Relaxed structures from a DFT study of Ta on Al's site in AlN (P63mc)

They can include metastable forms and reference structures, such as a clean host or a free molecule. Learned potentials proposed many of the starting structures, and made any amorphous part.

A periodic cell (Al149N150Ta, charge +2), relaxed in HSE06:
300
Lattice="15.5237 0 0 -7.7618 13.4439 0 0 0 14.9044" pbc="T T T"
Al 7.76 4.475 0
Al 10.867 4.475 0
Al -3.1 7.167 0.003
Al 6.203 7.167 0.003
Al 9.313 7.167 0.017
Al -4.655 9.86 0.017
Al -1.547 9.861 0
Al 4.65 9.861 0
Al 7.758 9.86 0.018
Al -6.21 12.554 0.003
Al -3.1 12.551 0
Al 6.203 12.551 0
N -0.001 1.793 1.896
N 3.104 1.793 1.896
N 6.21 1.792 1.894
N 9.313 1.791 1.895
N 12.417 1.792 1.894
N -1.553 4.481 1.896
N 1.552 4.481 1.895
N 4.656 4.481 1.896
N 7.761 4.478 1.898
N 10.866 4.478 1.898
N -3.102 7.168 1.901
N 0 7.17 1.896
N 3.103 7.17 1.896
N 6.205 7.168 1.901
N 9.313 7.171 1.928
N -4.659 9.858 1.928
N -1.55 9.86 1.898
N 1.552 9.86 1.894
N 4.653 9.86 1.898
N 7.762 9.858 1.928
N -3.103 12.55 1.898
N 0 12.548 1.895
N 3.103 12.548 1.895
N 6.206 12.55 1.898
N -6.21 12.552 1.901
Al 1.552 0.906 2.48
Al 4.658 0.902 2.477
Al 7.762 0.896 2.478
Al 10.865 0.896 2.478
Al 13.969 0.902 2.477
Al 0.001 3.586 2.479
Al 3.102 3.586 2.479
Al 6.205 3.581 2.477
Al 9.313 3.579 2.478
Al 12.422 3.581 2.477
Al -1.545 6.269 2.479
Al 1.552 6.272 2.479
Al 4.648 6.269 2.48
Al 7.748 6.262 2.473
Al 10.879 6.262 2.473
Al -3.089 8.957 2.473
Al 0.005 8.961 2.477
Al 3.098 8.961 2.477
Al 6.192 8.957 2.473
Al 9.313 8.963 2.485
Al -4.654 11.669 2.473
Al -1.548 11.654 2.478
Al 1.552 11.652 2.478
Al 4.651 11.654 2.478
Al 7.757 11.669 2.473
N 1.552 0.9 4.381
N 4.656 0.9 4.377
N 7.761 0.896 4.377
N 10.866 0.896 4.377
N 13.971 0.9 4.377
N 0 3.586 4.378
N 3.103 3.586 4.378
N 6.205 3.583 4.377
N 9.313 3.584 4.379
N 12.422 3.583 4.377
N -1.55 6.272 4.381
N 1.552 6.273 4.378
N 4.653 6.272 4.381
N 7.75 6.265 4.38
N 10.876 6.265 4.38
N -3.092 8.958 4.38
N 0.003 8.96 4.377
N 3.1 8.96 4.377
N 6.195 8.958 4.38
N 9.313 8.963 4.448
N -4.655 11.665 4.38
N -1.552 11.652 4.379
N 1.552 11.651 4.377
N 4.655 11.652 4.379
N 7.758 11.665 4.38
Al 9.313 7.124 4.88
Al -4.618 9.882 4.88
Al 7.721 9.882 4.88
Al -0.002 1.798 4.961
Al 3.106 1.798 4.961
Al 6.211 1.791 4.96
Al 9.313 1.787 4.961
Al 12.416 1.791 4.96
Al -1.55 4.477 4.961
Al 1.552 4.481 4.962
Al 4.653 4.477 4.961
Al 7.756 4.462 4.956
Al 10.871 4.462 4.956
Al -3.092 7.162 4.955
Al 0.004 7.169 4.961
Al 3.099 7.169 4.961
Al 6.196 7.162 4.956
Al -1.534 9.864 4.956
Al 1.552 9.861 4.96
Al 4.637 9.864 4.956
Al -6.21 12.563 4.956
Al -3.091 12.562 4.956
Al 0.004 12.55 4.961
Al 3.099 12.55 4.961
Al 6.195 12.562 4.956
N 9.313 7.108 6.843
N -4.604 9.89 6.843
N 7.707 9.89 6.843
N -0.003 1.792 6.862
N 3.106 1.792 6.862
N 6.212 1.79 6.859
N 9.313 1.789 6.861
N 12.415 1.791 6.859
N -1.555 4.48 6.862
N 1.552 4.481 6.862
N 4.658 4.48 6.862
N 7.759 4.464 6.858
N 10.868 4.464 6.858
N -3.108 7.172 6.863
N -0.001 7.172 6.862
N 3.104 7.172 6.862
N 6.212 7.172 6.863
N -1.537 9.866 6.858
N 1.552 9.863 6.859
N 4.64 9.866 6.858
N -6.21 12.544 6.863
N 0.002 12.549 6.861
N 3.101 12.549 6.861
N -3.091 12.558 6.858
N 6.195 12.558 6.858
Al 4.664 0.911 7.45
Al 7.763 0.895 7.449
Al 10.864 0.895 7.449
Al 13.963 0.911 7.45
Al 0.002 3.586 7.449
Al 3.102 3.586 7.449
Al 6.2 3.571 7.45
Al 12.427 3.571 7.45
Al 1.552 6.271 7.449
Al 0.015 8.962 7.45
Al 3.088 8.962 7.45
Ta 9.313 8.963 7.384
Al 1.552 11.654 7.449
Al 1.552 0.915 7.45
Al 9.313 3.568 7.452
Al 7.703 6.212 7.463
Al 10.923 6.212 7.463
Al -1.537 6.264 7.45
Al 4.64 6.264 7.45
Al -3.023 8.944 7.463
Al 6.126 8.944 7.463
Al -4.633 11.732 7.463
Al -1.539 11.66 7.452
Al 4.642 11.66 7.452
Al 7.736 11.732 7.463
N 1.552 0.893 9.346
N 4.656 0.897 9.346
N 7.76 0.897 9.346
N 10.866 0.897 9.346
N 13.971 0.896 9.346
N -0.001 3.585 9.345
N 3.104 3.585 9.345
N 6.208 3.586 9.346
N 9.313 3.587 9.348
N 12.419 3.585 9.346
N -1.556 6.275 9.346
N 1.552 6.274 9.345
N 4.659 6.275 9.346
N 7.762 6.275 9.345
N 10.865 6.275 9.345
N -3.106 8.963 9.345
N -0.001 8.962 9.346
N 3.104 8.962 9.346
N 6.21 8.963 9.345
N 9.313 8.963 9.326
N -4.658 11.65 9.345
N -1.555 11.65 9.348
N 1.552 11.651 9.346
N 4.658 11.65 9.348
N 7.761 11.65 9.345
Al -0.001 1.796 9.937
Al 3.105 1.796 9.937
Al 6.21 1.792 9.937
Al 9.313 1.788 9.936
Al 12.417 1.792 9.937
Al -1.55 4.479 9.937
Al 1.552 4.481 9.935
Al 4.653 4.479 9.937
Al 7.757 4.465 9.945
Al 10.869 4.465 9.945
Al 0.003 7.169 9.937
Al 3.1 7.169 9.937
Al 6.199 7.164 9.95
Al -1.537 9.864 9.945
Al 1.552 9.861 9.937
Al 4.64 9.864 9.945
Al 0.003 12.55 9.936
Al 3.1 12.55 9.936
Al -3.093 12.559 9.945
Al 6.196 12.559 9.945
Al 9.313 7.107 9.975
Al -3.096 7.164 9.95
Al -4.603 9.89 9.975
Al 7.707 9.89 9.975
Al -6.21 12.559 9.95
N 0 1.791 11.831
N 3.104 1.791 11.831
N 6.208 1.793 11.832
N 9.313 1.794 11.831
N 12.418 1.793 11.832
N -1.554 4.482 11.831
N 1.552 4.481 11.83
N 4.657 4.482 11.831
N 7.762 4.486 11.836
N 10.865 4.486 11.836
N -3.109 7.172 11.839
N -0.002 7.17 11.831
N 3.105 7.17 11.831
N 6.212 7.172 11.839
N 9.313 7.176 11.841
N -4.663 9.856 11.841
N -1.557 9.857 11.836
N 1.552 9.859 11.832
N 4.661 9.857 11.836
N 7.766 9.856 11.841
N -6.21 12.544 11.839
N -3.109 12.545 11.836
N -0.002 12.547 11.831
N 3.105 12.547 11.831
N 6.212 12.545 11.836
Al 1.552 0.902 12.423
Al 4.656 0.899 12.422
Al 7.761 0.896 12.42
Al 10.865 0.896 12.42
Al 13.971 0.899 12.422
Al 0 3.586 12.419
Al 3.103 3.586 12.419
Al 6.206 3.583 12.422
Al 9.313 3.582 12.424
Al 12.421 3.583 12.422
Al -1.548 6.271 12.423
Al 1.552 6.272 12.419
Al 4.652 6.271 12.423
Al 7.755 6.27 12.438
Al 10.872 6.27 12.438
Al -3.099 8.96 12.438
Al 0.002 8.961 12.422
Al 3.101 8.961 12.422
Al 6.202 8.96 12.438
Al 9.313 8.963 12.45
Al -4.657 11.659 12.438
Al -1.55 11.653 12.424
Al 1.552 11.652 12.42
Al 4.653 11.653 12.424
Al 7.76 11.658 12.438
N 1.552 0.896 14.318
N 4.656 0.896 14.317
N 7.761 0.896 14.315
N 10.866 0.896 14.315
N 13.971 0.896 14.317
N -0.001 3.585 14.315
N 3.104 3.585 14.315
N 6.209 3.586 14.317
N 9.313 3.585 14.318
N 12.418 3.586 14.317
N -1.554 6.274 14.318
N 1.552 6.274 14.315
N 4.657 6.274 14.318
N 7.764 6.276 14.33
N 10.863 6.276 14.33
N -3.109 8.964 14.331
N -0.001 8.962 14.317
N 3.105 8.962 14.317
N 6.212 8.964 14.33
N 9.313 8.963 14.341
N -4.658 11.648 14.33
N 7.761 11.648 14.33
N -1.553 11.651 14.318
N 1.552 11.651 14.315
N 4.656 11.651 14.318
Al -0.001 1.795 14.902
Al 3.104 1.795 14.902
Al 6.21 1.792 14.901
Al 9.313 1.79 14.901
Al 12.417 1.792 14.901
Al -1.551 4.48 14.902
Al 1.552 4.481 14.901
Al 4.655 4.48 14.902
Al 0.001 7.169 14.902
Al 3.102 7.169 14.902
Al 1.552 9.86 14.901
Al 0.002 12.549 14.901
Al 3.102 12.549 14.901

A periodic cell (Al149N150Ta, charge +1, net moment 1 μB), relaxed in HSE06:
300
Lattice="15.5237 0 0 -7.7618 13.4439 0 0 0 14.9044" pbc="T T T"
Al 0 1.79 -0.001
Al 9.313 1.795 -0.001
Al 1.552 4.476 -0.001
Al 4.658 4.481 -0.001
Al 10.864 4.481 -0.001
Al -0.001 7.171 0.015
Al 3.108 7.168 0
Al 6.21 7.17 -0.001
Al -1.551 9.858 0.014
Al 1.551 9.859 0.015
Al 4.661 9.861 -0.001
Al 6.212 12.549 -0.001
N 0 1.791 1.897
N 3.104 1.792 1.894
N 6.209 1.794 1.896
N 9.314 1.794 1.896
N 12.42 1.792 1.895
N -1.553 4.476 1.895
N 1.552 4.477 1.896
N 4.657 4.482 1.897
N 7.761 4.482 1.896
N 10.865 4.481 1.896
N -3.11 7.167 1.895
N -0.001 7.175 1.929
N 3.107 7.168 1.898
N 6.209 7.17 1.897
N 9.312 7.17 1.896
N -4.66 9.86 1.894
N -1.547 9.856 1.926
N 1.548 9.857 1.929
N 4.661 9.862 1.896
N 7.762 9.86 1.894
N -6.21 12.548 1.896
N -3.108 12.549 1.894
N 6.211 12.548 1.897
N 0 12.553 1.895
N 3.109 12.551 1.895
Al 1.552 0.895 2.481
Al 4.656 0.899 2.478
Al 7.761 0.903 2.481
Al 10.867 0.901 2.478
Al 13.971 0.896 2.481
Al -0.001 3.58 2.48
Al 3.107 3.581 2.479
Al 6.209 3.586 2.481
Al 9.312 3.586 2.482
Al 12.415 3.582 2.478
Al -1.567 6.263 2.472
Al 1.563 6.264 2.473
Al 4.661 6.271 2.483
Al 7.761 6.273 2.481
Al 10.86 6.271 2.481
Al -3.118 8.957 2.473
Al 0 8.963 2.51
Al 3.119 8.958 2.473
Al 6.214 8.962 2.479
Al 9.311 8.962 2.478
Al -4.66 11.653 2.479
Al -1.554 11.666 2.473
Al 1.555 11.669 2.472
Al 4.661 11.655 2.48
Al 7.763 11.652 2.481
N 1.553 0.896 4.379
N 4.657 0.901 4.376
N 7.761 0.902 4.381
N 10.866 0.904 4.376
N 13.97 0.897 4.379
N -0.002 3.583 4.38
N 3.108 3.581 4.377
N 6.208 3.587 4.38
N 9.311 3.587 4.38
N 12.412 3.582 4.376
N -1.57 6.258 4.37
N 1.565 6.26 4.373
N 4.656 6.274 4.383
N 7.759 6.274 4.38
N 10.861 6.272 4.381
N -3.122 8.954 4.369
N 3.123 8.959 4.373
N 6.214 8.962 4.377
N 9.309 8.96 4.376
N -4.657 11.651 4.379
N -1.554 11.67 4.37
N 1.557 11.674 4.37
N 4.658 11.654 4.38
N 7.762 11.651 4.379
N 0.002 8.961 4.49
Al -0.003 7.103 4.906
Al -1.608 9.891 4.921
Al 1.609 9.895 4.905
Al 0 1.788 4.965
Al 3.104 1.791 4.964
Al 6.207 1.797 4.964
Al 9.314 1.798 4.965
Al 12.419 1.793 4.963
Al -1.562 4.463 4.962
Al 1.557 4.462 4.961
Al 4.657 4.48 4.965
Al 7.76 4.482 4.965
Al 10.862 4.479 4.965
Al -3.116 7.165 4.962
Al 3.109 7.168 4.961
Al 6.211 7.171 4.965
Al 9.309 7.17 4.964
Al -4.673 9.86 4.961
Al 4.676 9.864 4.961
Al 7.763 9.86 4.964
Al -6.211 12.549 4.965
Al -3.114 12.56 4.961
Al -0.001 12.56 4.962
Al 3.116 12.565 4.962
Al 6.214 12.55 4.965
N -0.03 7.017 6.832
N -1.657 9.918 6.824
N 1.672 9.961 6.833
N 0 1.786 6.863
N 3.103 1.79 6.862
N 6.206 1.796 6.864
N 9.313 1.795 6.865
N 12.421 1.791 6.862
N -1.567 4.448 6.862
N 1.558 4.453 6.86
N 4.652 4.484 6.865
N 7.758 4.483 6.864
N 10.864 4.481 6.865
N -3.108 7.171 6.866
N 3.089 7.179 6.866
N 6.205 7.173 6.865
N 9.309 7.171 6.864
N -4.681 9.862 6.86
N 4.685 9.868 6.86
N 7.763 9.862 6.862
N -6.211 12.549 6.863
N -0.003 12.549 6.866
N -3.119 12.566 6.86
N 3.126 12.577 6.862
N 6.215 12.55 6.863
Ta 0.058 8.932 7.262
Al 1.552 0.894 7.451
Al 4.652 0.907 7.453
Al 7.758 0.91 7.452
Al 10.873 0.915 7.455
Al 13.973 0.896 7.451
Al -0.003 3.569 7.453
Al 3.112 3.57 7.454
Al 6.208 3.589 7.451
Al 9.309 3.588 7.452
Al 12.406 3.57 7.455
Al -1.614 6.205 7.473
Al 1.586 6.211 7.465
Al 4.661 6.271 7.452
Al 7.758 6.273 7.451
Al 10.852 6.27 7.452
Al -3.16 8.962 7.463
Al 3.178 8.964 7.466
Al 6.226 8.964 7.454
Al 9.302 8.962 7.453
Al -4.664 11.655 7.45
Al -1.58 11.698 7.463
Al 1.582 11.74 7.473
Al 4.669 11.662 7.453
Al 7.764 11.653 7.451
N 1.553 0.896 9.349
N 7.761 0.896 9.349
N 13.971 0.897 9.349
N 6.208 3.586 9.348
N 9.312 3.586 9.349
N 1.555 6.265 9.349
N 4.654 6.276 9.348
N 7.76 6.274 9.348
N 10.867 6.274 9.349
N -3.104 8.961 9.35
N 0.014 8.955 9.337
N 3.114 8.965 9.349
N -4.655 11.65 9.349
N -1.55 11.652 9.35
N 7.763 11.651 9.349
N 4.658 0.896 9.35
N 10.866 0.899 9.352
N -0.001 3.584 9.35
N 3.105 3.583 9.351
N 12.416 3.584 9.352
N -1.555 6.268 9.357
N 6.212 8.963 9.351
N 9.315 8.962 9.35
N 1.556 11.657 9.357
N 4.658 11.653 9.351
Al 0 1.789 9.937
Al 3.105 1.79 9.939
Al 6.208 1.795 9.937
Al 9.313 1.796 9.938
Al 12.42 1.792 9.941
Al -1.555 4.47 9.948
Al 1.553 4.469 9.945
Al 4.657 4.481 9.937
Al 7.76 4.482 9.936
Al 10.863 4.48 9.938
Al -3.11 7.168 9.947
Al 3.107 7.169 9.945
Al 6.21 7.17 9.938
Al 9.312 7.17 9.938
Al -4.661 9.861 9.942
Al -1.559 9.863 9.937
Al 4.669 9.864 9.946
Al 7.764 9.86 9.939
Al -6.209 12.548 9.936
Al 6.213 12.549 9.937
Al -3.109 12.55 9.942
Al 0 12.553 9.947
Al 3.114 12.555 9.948
Al 0.007 7.148 9.951
Al 1.575 9.865 9.952
N 0 1.792 11.833
N 3.105 1.792 11.835
N 6.209 1.793 11.833
N 9.314 1.793 11.834
N 12.419 1.792 11.836
N -1.552 4.481 11.84
N 1.552 4.482 11.839
N 4.656 4.482 11.833
N 7.761 4.482 11.833
N 10.866 4.482 11.834
N -3.104 7.171 11.841
N 0 7.171 11.838
N 3.101 7.172 11.839
N 6.208 7.17 11.833
N 9.314 7.17 11.833
N -4.654 9.858 11.837
N -1.548 9.856 11.832
N 1.552 9.859 11.839
N 4.656 9.859 11.839
N 7.763 9.859 11.835
N -6.208 12.547 11.832
N -3.102 12.546 11.837
N 0 12.546 11.841
N 3.105 12.548 11.841
N 6.21 12.548 11.833
Al 1.553 0.895 12.42
Al 4.658 0.897 12.421
Al 7.761 0.899 12.422
Al 10.866 0.899 12.423
Al 13.972 0.896 12.421
Al 0 3.581 12.424
Al 3.107 3.584 12.422
Al 6.209 3.586 12.42
Al 9.312 3.586 12.42
Al 12.416 3.584 12.423
Al -1.554 6.272 12.43
Al 1.553 6.272 12.431
Al 4.658 6.273 12.422
Al 7.761 6.273 12.42
Al 10.863 6.273 12.422
Al -3.104 8.963 12.427
Al 0 8.963 12.433
Al 3.107 8.963 12.431
Al 6.212 8.962 12.422
Al 9.314 8.962 12.421
Al -1.552 11.65 12.427
Al -4.658 11.652 12.421
Al 1.553 11.654 12.43
Al 4.66 11.653 12.424
Al 7.763 11.652 12.42
N 1.552 0.896 14.317
N 4.658 0.896 14.317
N 7.761 0.897 14.318
N 10.866 0.897 14.318
N 13.971 0.896 14.317
N 0 3.583 14.319
N 3.105 3.585 14.318
N 6.209 3.586 14.317
N 9.313 3.586 14.317
N 12.417 3.585 14.318
N -1.549 6.275 14.328
N 1.549 6.275 14.329
N 4.656 6.274 14.318
N 7.761 6.274 14.317
N 10.865 6.274 14.317
N -3.101 8.964 14.326
N 0.001 8.962 14.332
N 3.102 8.965 14.329
N 6.21 8.962 14.318
N 9.315 8.962 14.317
N -1.552 11.647 14.326
N 1.553 11.648 14.328
N -4.658 11.652 14.317
N 4.659 11.652 14.319
N 7.762 11.652 14.317
Al 3.104 1.791 14.901
Al 6.209 1.794 14.903
Al 12.419 1.792 14.902
Al -1.553 4.477 14.902
Al 7.761 4.482 14.903
Al -3.109 7.168 14.902
Al 9.312 7.17 14.903
Al -4.66 9.861 14.901
Al 7.763 9.86 14.901
Al -6.21 12.548 14.903
Al -3.108 12.549 14.901
Al -0.001 12.552 14.902
Al 3.108 12.551 14.902

A periodic cell (Al149N150Ta, net moment 2 μB), relaxed in HSE06:
300
Lattice="15.5237 0 0 -7.7618 13.4439 0 0 0 14.9044" pbc="T T T"
Al 0 1.793 -0.001
Al 3.103 1.793 -0.001
Al 9.313 1.792 0
Al -1.552 4.481 -0.001
Al 1.552 4.481 0
Al 4.655 4.481 -0.001
Al 0 7.169 -0.001
Al 3.103 7.169 -0.001
Al 9.313 7.175 0.007
Al -4.663 9.856 0.007
Al 7.766 9.856 0.007
Al 0 12.548 0
Al 3.103 12.548 0
N -0.001 1.794 1.896
N 3.104 1.794 1.896
N 6.21 1.792 1.894
N 9.313 1.792 1.897
N 12.417 1.792 1.894
N -1.552 4.481 1.896
N 1.552 4.481 1.898
N 4.655 4.481 1.896
N 7.761 4.477 1.891
N 10.866 4.477 1.891
N -3.101 7.168 1.888
N 0 7.169 1.896
N 3.103 7.169 1.896
N 6.204 7.167 1.888
N 9.313 7.178 1.919
N -4.665 9.855 1.919
N -1.55 9.861 1.891
N 1.551 9.86 1.894
N 4.653 9.861 1.891
N 7.768 9.855 1.919
N -3.102 12.55 1.891
N 0 12.548 1.897
N 3.103 12.548 1.897
N 6.205 12.55 1.891
N -6.21 12.553 1.888
Al 1.551 0.899 2.483
Al 4.657 0.898 2.48
Al 7.761 0.896 2.483
Al 10.866 0.896 2.483
Al 13.97 0.898 2.48
Al -0.001 3.585 2.483
Al 3.104 3.585 2.483
Al 6.207 3.583 2.48
Al 9.313 3.584 2.481
Al 12.419 3.583 2.48
Al -1.551 6.273 2.483
Al 1.552 6.274 2.483
Al 4.654 6.273 2.483
Al 7.751 6.267 2.472
Al 10.876 6.267 2.472
Al -3.095 8.958 2.472
Al 0.001 8.962 2.48
Al 3.102 8.962 2.48
Al 6.198 8.958 2.472
Al 9.313 8.963 2.526
Al -4.657 11.663 2.472
Al -1.552 11.652 2.481
Al 1.551 11.651 2.483
Al 4.655 11.652 2.481
Al 7.76 11.663 2.472
N 1.552 0.899 4.383
N 4.657 0.903 4.376
N 7.761 0.897 4.381
N 10.866 0.897 4.381
N 13.97 0.903 4.376
N 0 3.586 4.381
N 3.103 3.586 4.381
N 6.203 3.581 4.376
N 9.313 3.584 4.381
N 12.423 3.581 4.376
N -1.551 6.273 4.383
N 1.551 6.273 4.381
N 4.654 6.273 4.383
N 7.743 6.258 4.361
N 10.884 6.258 4.361
N -3.083 8.955 4.361
N 0.005 8.96 4.376
N 3.098 8.96 4.376
N 6.186 8.955 4.361
N -4.654 11.675 4.361
N -1.553 11.652 4.381
N 1.551 11.651 4.381
N 4.656 11.652 4.381
N 7.757 11.675 4.361
N 9.313 8.963 4.492
Al 9.313 7.097 4.939
Al -4.594 9.896 4.939
Al 7.697 9.896 4.939
Al -0.001 1.794 4.966
Al 3.104 1.794 4.967
Al 6.208 1.793 4.966
Al 9.313 1.791 4.968
Al 12.418 1.793 4.966
Al -1.552 4.48 4.967
Al 1.552 4.481 4.967
Al 4.655 4.48 4.967
Al 7.754 4.47 4.966
Al 10.873 4.47 4.966
Al -3.105 7.17 4.966
Al 0.001 7.17 4.967
Al 3.102 7.17 4.966
Al 6.208 7.17 4.966
Al -1.539 9.859 4.966
Al 1.551 9.859 4.966
Al 4.642 9.859 4.966
Al -6.21 12.548 4.966
Al 0.001 12.549 4.968
Al 3.102 12.549 4.968
Al -3.099 12.56 4.966
Al 6.202 12.56 4.966
N 9.313 6.947 6.819
N -4.465 9.97 6.819
N 7.568 9.97 6.818
N -0.001 1.795 6.866
N 3.104 1.795 6.866
N 6.21 1.792 6.864
N 9.313 1.787 6.865
N 12.417 1.792 6.864
N 7.743 4.443 6.862
N 10.884 4.443 6.862
N -1.551 4.48 6.866
N 1.551 4.481 6.865
N 4.654 4.48 6.866
N -3.109 7.172 6.869
N 0.001 7.169 6.866
N 3.102 7.169 6.866
N 6.212 7.172 6.869
N -1.511 9.863 6.862
N 1.552 9.861 6.864
N 4.614 9.863 6.862
N -6.21 12.543 6.869
N -3.081 12.583 6.862
N 0.004 12.551 6.865
N 3.099 12.551 6.865
N 6.184 12.583 6.862
Ta 9.313 8.963 7.136
Al 1.552 0.901 7.453
Al 4.663 0.912 7.456
Al 7.761 0.896 7.451
Al 10.865 0.896 7.451
Al 13.963 0.912 7.456
Al 0.002 3.587 7.453
Al 3.101 3.587 7.453
Al 6.199 3.571 7.456
Al 9.313 3.577 7.45
Al 12.428 3.571 7.456
Al 7.732 6.214 7.47
Al 10.894 6.214 7.47
Al -1.549 6.272 7.453
Al 1.551 6.271 7.453
Al 4.652 6.272 7.453
Al -3.04 8.968 7.47
Al 0.016 8.961 7.456
Al 3.087 8.961 7.456
Al 6.143 8.968 7.47
Al -4.621 11.706 7.47
Al -1.546 11.656 7.45
Al 1.552 11.652 7.451
Al 4.649 11.656 7.45
Al 7.724 11.706 7.47
N 9.313 8.963 9.349
N 1.552 0.897 9.351
N 4.657 0.9 9.355
N 7.76 0.897 9.35
N 10.866 0.897 9.35
N 13.97 0.9 9.355
N 0 3.586 9.35
N 3.103 3.586 9.35
N 6.206 3.583 9.355
N 9.313 3.584 9.351
N 12.421 3.583 9.355
N -1.552 6.273 9.351
N 1.552 6.273 9.35
N 4.655 6.273 9.351
N 7.754 6.264 9.358
N 10.872 6.264 9.358
N -3.094 8.962 9.358
N 0.003 8.962 9.355
N 3.101 8.962 9.355
N 6.197 8.962 9.358
N -4.653 11.662 9.358
N -1.552 11.652 9.351
N 1.552 11.651 9.35
N 4.655 11.652 9.351
N 7.756 11.662 9.358
Al -0.001 1.794 9.938
Al 3.104 1.794 9.938
Al 6.21 1.792 9.941
Al 9.313 1.791 9.936
Al 12.417 1.792 9.941
Al -1.552 4.481 9.938
Al 1.552 4.481 9.937
Al 4.655 4.481 9.938
Al 7.761 4.475 9.944
Al 10.866 4.475 9.944
Al -3.105 7.17 9.942
Al 0 7.17 9.938
Al 3.103 7.17 9.938
Al 6.208 7.17 9.942
Al 9.313 7.178 9.921
Al -4.665 9.855 9.921
Al -1.548 9.862 9.944
Al 1.552 9.86 9.941
Al 4.651 9.862 9.944
Al 7.768 9.855 9.921
Al -6.21 12.548 9.942
Al 0 12.548 9.936
Al 3.103 12.548 9.936
Al -3.101 12.551 9.944
Al 6.204 12.551 9.944
N -0.001 1.793 11.835
N 3.104 1.793 11.835
N 6.209 1.792 11.837
N 9.313 1.792 11.834
N 12.417 1.792 11.837
N -1.552 4.481 11.835
N 1.552 4.481 11.834
N 4.656 4.481 11.835
N 7.761 4.479 11.84
N 10.866 4.479 11.84
N -3.105 7.17 11.84
N 0 7.17 11.835
N 3.103 7.17 11.835
N 6.208 7.17 11.84
N 9.313 7.168 11.83
N -4.656 9.86 11.83
N -1.551 9.86 11.84
N 1.552 9.86 11.837
N 4.654 9.86 11.84
N 7.759 9.86 11.83
N -6.21 12.548 11.84
N -3.104 12.549 11.84
N 0 12.548 11.834
N 3.103 12.548 11.834
N 6.207 12.549 11.84
Al 1.552 0.897 12.42
Al 4.656 0.898 12.421
Al 7.762 0.896 12.421
Al 10.865 0.896 12.421
Al 13.971 0.898 12.421
Al 0 3.585 12.421
Al 3.103 3.585 12.421
Al 6.207 3.585 12.421
Al 9.313 3.583 12.422
Al 12.419 3.585 12.421
Al -1.553 6.274 12.42
Al 1.551 6.273 12.421
Al 4.656 6.274 12.42
Al 7.765 6.275 12.42
Al 10.862 6.275 12.42
Al -3.108 8.965 12.42
Al 0 8.962 12.421
Al 3.103 8.962 12.421
Al 6.211 8.965 12.42
Al 9.313 8.963 12.41
Al -4.657 11.648 12.42
Al 7.76 11.648 12.42
Al -1.551 11.653 12.422
Al 1.552 11.652 12.421
Al 4.654 11.653 12.422
N 1.552 0.898 14.316
N 4.656 0.898 14.318
N 7.761 0.896 14.318
N 10.865 0.896 14.318
N 13.971 0.898 14.318
N 0 3.585 14.318
N 3.103 3.586 14.318
N 6.207 3.585 14.318
N 9.313 3.583 14.317
N 12.42 3.585 14.318
N -1.552 6.273 14.316
N 1.552 6.273 14.318
N 4.655 6.273 14.316
N 7.764 6.275 14.322
N 10.863 6.275 14.322
N -3.108 8.965 14.322
N 0 8.962 14.318
N 3.103 8.961 14.318
N 6.211 8.965 14.322
N 9.313 8.963 14.318
N -4.657 11.648 14.322
N 7.76 11.648 14.322
N -1.551 11.653 14.317
N 1.551 11.652 14.318
N 4.654 11.653 14.317
Al 6.209 1.792 14.902
Al 12.418 1.792 14.902
Al 7.761 4.479 14.9
Al 10.865 4.479 14.9
Al -3.104 7.169 14.898
Al 6.207 7.169 14.898
Al -1.552 9.86 14.9
Al 1.552 9.859 14.902
Al 4.655 9.86 14.9
Al -6.21 12.55 14.898
Al -3.104 12.549 14.9
Al 6.207 12.549 14.9
